Relaxed structures: amorphous Fe75Co13B7P5

A learned potential made each cell by melting and quenching, and DFT then relaxed it at 0 K.

A cell of the glass, with its volume free (B7Co12Fe73P5), relaxed in r2SCAN:
97
Lattice="10.3567 0 0 0 10.3567 0 0 0 10.3567" pbc="T T T"
Fe 7.704 5.226 0.11
Fe 10.167 1.82 0.266
Fe 6.928 7.776 0.578
Fe 1.787 8.306 0.569
Fe 9.684 9.779 0.664
Fe 7.553 0.964 0.888
Fe 2.104 2.976 0.99
Fe 5.368 5.55 1.049
Fe 9.462 7.257 0.993
Fe 4.576 1.336 1.148
Fe 6.285 3.343 1.082
Fe 2.703 5.496 1.076
Fe 10.344 4.775 1.274
Fe 4.094 7.541 1.395
B 0.951 6.597 1.712
Fe 8.5 3.094 1.842
Co 5.656 9.556 1.853
Co 1.148 0.547 1.966
Fe 3.129 9.725 1.996
Fe 4.229 3.607 2.339
Fe 7.88 5.706 2.499
Fe 8.204 8.629 2.474
Fe 0.4 2.626 2.573
Fe 9.034 0.623 2.692
Fe 0.414 8.897 2.785
Fe 6.541 1.54 2.924
Fe 6.114 7.293 2.879
Fe 1.83 4.747 3.112
Fe 2.634 1.92 3.243
Fe 2.188 7.371 3.164
Fe 4.063 5.856 3.478
Fe 9.999 6.747 3.459
Fe 4.494 0.635 3.675
Fe 9.704 4.397 3.697
Fe 4.312 8.499 3.709
B 9.134 2.435 3.797
Fe 7.315 3.5 4.025
Fe 6.604 9.634 4.126
Fe 2.293 9.768 4.33
Fe 0.354 1.013 4.522
Fe 6.174 5.486 4.498
Fe 7.781 7.501 4.671
Co 1.403 3.247 4.787
Fe 4.204 3.458 4.807
Co 9.37 9.284 4.798
Fe 8.055 1.146 4.905
B 2.863 5.049 5.179
Co 8.478 5.382 5.39
Fe 0.83 5.556 5.355
Fe 5.791 1.582 5.509
Fe 3.222 7.243 5.477
Fe 5.613 7.576 5.511
B 9.571 7.079 5.566
Fe 1.027 7.933 5.576
Fe 4.63 9.681 5.83
Fe 3.095 1.286 5.852
Fe 9.266 3.148 5.884
Co 6.504 3.87 6.206
B 2.751 9.04 6.4
Co 7.281 9.845 6.422
Co 4.552 5.302 6.525
Fe 1.064 10.117 6.526
P 0.936 2.054 6.6
Co 2.501 3.729 6.736
Fe 9.339 0.725 6.829
Fe 6.932 6.276 7.062
Fe 9.294 8.609 7.155
Fe 2.274 5.969 7.345
Fe 10.058 6.206 7.405
Fe 7.365 2.127 7.452
Fe 4.567 2.636 7.526
Fe 4.304 7.967 7.682
Co 8.266 4.478 7.75
Fe 5.485 0.315 7.861
Fe 3.138 10.335 8.011
Fe 1.772 8.153 8.139
B 3.636 4.457 8.249
Fe 9.955 2.639 8.335
Fe 6.743 8.508 8.264
Fe 2.191 2.148 8.552
Fe 5.917 4.327 8.744
Fe 0.479 0.081 8.821
Fe 8.291 0.433 8.966
Co 8.442 6.925 9.009
P 5.939 6.587 9.239
B 4.048 1.429 9.29
Fe 1.681 4.296 9.261
P 10.133 8.317 9.327
P 9.726 4.738 9.352
Fe 3.649 6.272 9.388
Fe 6.032 1.909 9.528
Co 8.119 2.974 9.775
Fe 0.917 6.401 9.792
Fe 4.102 9.138 9.877
P 6.313 9.923 10.034
Fe 4.045 3.527 10.101
Fe 2.384 0.605 10.352

A cell of the glass, with its volume free (B7Co14Fe77P5), relaxed in r2SCAN:
103
Lattice="10.5624 0 0 0 10.5624 0 0 0 10.5624" pbc="T T T"
Co 10.111 8.211 0.053
Fe 5.364 1.602 0.179
Co 7.597 2.312 0.199
Fe 6.75 10.084 0.217
Co 4.494 9.594 0.277
Co 3.167 0.955 0.414
Fe 3.698 7.196 0.629
Fe 9.076 10.473 0.55
Co 5.679 3.978 0.696
Fe 1.974 2.938 0.937
Fe 0.889 0.52 1.058
Co 6.503 6.46 1.275
Fe 9.738 2.194 1.417
Fe 0.279 4.567 1.421
Fe 9.201 6.483 1.535
Fe 1.386 6.824 1.501
Fe 3.621 5.043 1.574
Fe 8.01 4.337 1.874
Fe 8.121 8.609 1.856
Co 2.953 8.899 2.092
Fe 0.174 8.789 2.164
Fe 7.328 0.431 2.329
Fe 4.615 0.49 2.319
B 2.558 1.364 2.295
Fe 5.651 8.741 2.378
Fe 3.908 2.909 2.527
Fe 6.437 2.55 2.587
Fe 5.655 4.932 2.864
Fe 9.647 0.143 3.13
Fe 1.061 2.468 3.176
Fe 4.009 6.897 3.302
Fe 1.619 10.368 3.273
Co 1.823 5.045 3.401
Fe 7.309 6.68 3.515
Co 9.303 2.747 3.561
Fe 9.856 5.104 3.553
B 3.826 4.783 3.854
Fe 1.727 7.62 3.89
Fe 9.57 7.632 3.968
P 3.806 9.311 4.144
Fe 7.596 9.287 4.087
Fe 7.514 4.254 4.253
Fe 5.692 0.301 4.445
Fe 3.242 1.075 4.364
B 0.265 9.243 4.357
Fe 5.333 3.324 4.648
Fe 7.942 1.231 4.715
B 0.64 5.976 4.939
Co 5.626 8.302 4.947
Fe 2.946 3.301 5.027
Fe 0.215 1.228 5.143
Co 5.335 5.882 5.092
Fe 0.707 3.856 5.343
Fe 1.912 9.748 5.526
Fe 2.684 5.645 5.702
Fe 9.272 5.712 5.805
Fe 7.71 7.495 5.828
Fe 9.309 9.627 5.766
Fe 8.995 3.284 5.857
Fe 0.644 7.763 6.033
P 4.495 1.84 6.092
Fe 3.588 7.816 6.126
Fe 6.986 4.876 6.422
Fe 6.943 10.006 6.482
Co 4.362 10.054 6.518
Fe 6.66 2.408 6.599
Fe 2.383 1.175 6.742
Fe 8.741 1.231 7.066
Fe 4.702 4.389 7.17
Fe 0.226 0.089 7.314
Co 0.233 2.561 7.312
Fe 2.412 3.443 7.433
Fe 0.557 5.466 7.36
B 2.076 7.088 7.396
Fe 5.837 7.146 7.367
B 7.734 8.277 7.732
Fe 1.97 9.145 7.82
Co 8.314 6.273 7.971
Fe 9.947 7.956 8.019
Fe 8.572 3.763 8.207
Fe 4.446 1.906 8.3
B 6.542 5.351 8.311
Fe 2.943 5.56 8.383
Fe 5.988 9.317 8.584
Fe 8.584 9.908 8.637
Fe 3.826 7.85 8.71
Fe 7.005 1.125 8.784
Fe 3.708 10.365 8.83
Fe 6.153 3.409 8.928
Fe 1.774 1.425 9.123
Fe 9.724 1.628 9.369
Fe 0.783 3.718 9.392
Fe 1.383 7.163 9.387
Fe 0.309 9.966 9.464
Fe 5.049 5.692 9.672
Fe 9.956 5.895 9.748
Fe 3.67 3.518 9.833
Fe 7.946 7.819 9.896
Fe 7.546 5.174 10.137
P 9.305 3.775 10.433
P 5.705 7.879 10.364
P 2.075 5.237 10.511
Fe 2.151 9.13 10.523

A cell of the glass, with its volume free (B7Co12Fe73P5), relaxed in r2SCAN:
97
Lattice="10.3302 0 0 0 10.3302 0 0 0 10.3302" pbc="T T T"
Co 8.576 2.962 0.089
Fe 0.357 8.468 0.053
Fe 2.271 6.266 0.233
Fe 2.74 8.894 0.315
Fe 2.377 1.451 0.353
Fe 4.75 5.211 0.739
Fe 8.856 6.96 0.74
Co 10.158 4.659 0.816
Fe 2.107 3.927 0.979
Fe 4.555 0.608 1.1
Fe 6.517 7.356 1.266
P 4.779 8.731 1.413
Fe 0.297 2.35 1.535
Fe 6.627 2.206 1.573
Fe 7.414 4.959 1.574
Fe 8.73 0.953 1.709
Fe 4.332 3.03 1.655
P 9.164 8.938 1.934
Fe 0.737 0 2.105
Fe 6.785 9.866 2.15
B 1.386 5.695 2.17
Fe 3.334 7.065 2.232
Fe 0.936 7.853 2.456
Fe 3.077 9.712 2.618
Fe 8.71 3.37 2.782
Co 9.675 5.759 2.752
Fe 2.465 1.809 2.883
Fe 3.229 4.775 2.933
Fe 5.622 5.757 3.108
Fe 1.014 3.867 3.233
Fe 7.766 7.586 3.228
Fe 5.156 1.115 3.312
Co 6.247 3.466 3.527
Fe 5.078 8.27 3.658
Fe 7.551 1.326 3.796
Fe 10.046 1.779 4.074
P 7.761 5.304 4.109
Fe 9.158 9.701 4.144
Co 1.406 6.22 4.236
Fe 1.35 10.223 4.382
Fe 4.066 3.128 4.467
Fe 2.641 8.183 4.507
Fe 3.988 6.028 4.794
Fe 9.423 6.932 4.792
Fe 3.838 0.058 4.87
Fe 9.867 4.521 4.912
Fe 6.513 9.645 5.02
Fe 1.91 2.188 5.265
Co 8.028 3.217 5.318
Fe 6.486 6.953 5.286
Fe 5.993 1.932 5.714
Fe 5.973 4.52 5.731
Co 1.731 4.456 5.766
Fe 0.622 8.408 5.896
Fe 8.256 0.936 6.134
Fe 4.471 8.261 6.11
Fe 8.405 8.4 6.247
Fe 0.259 0.75 6.344
P 3.823 1.62 6.49
Fe 2.569 6.763 6.545
Fe 8.069 5.534 6.704
B 4.813 6.215 6.669
Fe 3.76 4.242 6.796
Fe 10.106 3.15 6.873
Fe 0.128 6.067 6.895
Fe 2.348 9.931 6.893
Fe 5.321 10.276 7.236
B 6.901 1.282 7.663
Fe 2.201 2.442 7.727
Fe 6.23 7.499 7.715
Fe 7.513 3.282 7.772
Fe 10.082 9.495 8.042
Fe 7.496 9.616 8.045
Fe 5.197 2.492 8.077
Fe 5.654 4.989 8.172
Co 1.617 4.815 8.322
B 1.043 0.91 8.38
Fe 1.502 7.693 8.398
Co 3.679 8.573 8.373
Fe 9.015 1.407 8.473
Co 3.616 6.054 8.525
Fe 8.869 7.413 8.468
Co 9.325 4.531 8.648
Fe 3.748 0.659 8.916
B 1.708 9.745 9.042
Fe 0.656 2.855 9.423
Fe 3.545 3.676 9.441
Fe 7.393 5.692 9.511
P 0.179 6.221 9.516
B 7.162 7.827 9.609
Fe 6.754 1.191 9.708
Fe 5.716 9.395 9.746
Fe 4.963 7.217 9.881
B 4.849 2.116 10.131
Co 6.182 3.667 10.069
Fe 0.105 0.502 10.211
Fe 8.321 9.477 10.218

A cell of the glass, with its volume free (B7Co14Fe77P5), relaxed in r2SCAN:
103
Lattice="10.5666 0 0 0 10.5666 0 0 0 10.5666" pbc="T T T"
Fe 4.035 4.656 0.122
Fe 5.557 6.455 0.145
Fe 2.222 2.805 0.21
Fe 4.191 8.997 0.369
Co 1.882 5.497 0.774
Fe 10.409 1.961 0.865
Fe 7.371 1.731 1.006
Fe 10.182 6.31 1.241
Fe 2.563 0.249 1.341
Fe 1.651 8.201 1.32
Fe 0.163 10.165 1.267
Fe 4.856 1.097 1.39
Fe 8.845 3.84 1.521
Fe 7.624 5.977 1.548
Fe 6.105 3.538 1.631
Fe 8.542 8.497 1.603
Fe 3.606 6.821 1.676
Co 6.564 10.103 1.774
Fe 3.464 3.138 2.062
Fe 5.919 7.915 2.181
Co 0.75 4.08 2.275
Fe 8.872 0.576 2.447
Fe 5.31 5.42 2.568
Fe 3.714 8.998 2.712
Fe 1.223 1.695 2.866
Co 1.244 6.742 3.169
Co 1.55 9.723 3.307
Fe 3.653 0.78 3.431
Fe 2.975 5.102 3.382
Fe 9.652 2.859 3.538
Fe 9.387 5.615 3.495
Fe 10.072 8.368 3.464
Fe 6.725 1.242 3.552
Fe 5.031 2.928 3.744
Fe 7.343 4.05 3.756
Fe 6.983 6.582 3.884
Fe 7.844 9.442 3.954
Fe 4.632 7.175 4.193
Fe 10.238 0.276 4.326
Fe 5.461 9.571 4.377
Fe 2.743 2.893 4.471
Co 0.797 4.757 4.561
P 1.915 0.769 5.132
Fe 4.91 4.919 5.054
P 8.66 7.329 5.081
Fe 3.209 9.435 5.107
Fe 2.55 6.97 5.24
Fe 8.528 1.622 5.398
Fe 0.541 2.618 5.518
Co 4.394 1.107 5.595
Fe 0.926 8.992 5.553
Fe 6.343 2.711 5.737
Fe 9.105 4.231 5.692
B 4.3 3.125 5.923
Fe 0.12 6.581 5.943
Co 6.773 0.093 6.009
B 4.437 8.161 6.008
Fe 2.65 4.678 6.144
Fe 6.522 7.867 6.055
Fe 8.995 9.38 6.116
Fe 6.996 5.28 6.184
Fe 0.089 0.473 6.8
Fe 4.47 6.357 6.923
Fe 2.67 2.463 7.06
Fe 4.925 9.862 7.139
Fe 0.535 4.421 7.322
Fe 2.465 0.063 7.37
Fe 8.703 7.087 7.358
Co 9.619 2.541 7.464
P 1.864 6.469 7.515
Co 2.955 8.363 7.453
Fe 8.205 0.647 7.808
Fe 5.033 1.734 7.78
Fe 7.207 3.37 7.759
Fe 4.795 4.133 7.761
Fe 0.626 8.506 7.882
Fe 7.027 9.006 8.143
Fe 8.903 4.929 8.299
Fe 6.552 6.177 8.345
P 9.173 9.094 8.54
Fe 1.02 2.372 8.786
Fe 5.004 7.975 8.793
Fe 2.44 4.701 8.861
B 3.736 9.571 8.897
B 3.417 2.907 8.984
B 4.487 5.873 8.998
Fe 0.191 6.226 9.14
Fe 10.437 0.313 9.172
P 6.998 1.767 9.338
Fe 3.385 0.909 9.642
Fe 8.996 2.799 9.691
Co 2.91 7.102 9.73
Fe 5.664 10.531 9.712
Fe 8.368 7.037 9.802
Co 1.9 9.534 9.798
Fe 5.122 2.631 10.146
Fe 6.991 4.405 10.094
Co 0.234 4.2 10.305
Fe 10.397 8.336 10.301
B 1.37 0.903 10.377
B 8.973 5.126 10.427
Fe 8.321 10.391 10.354
Co 6.7 8.421 10.538
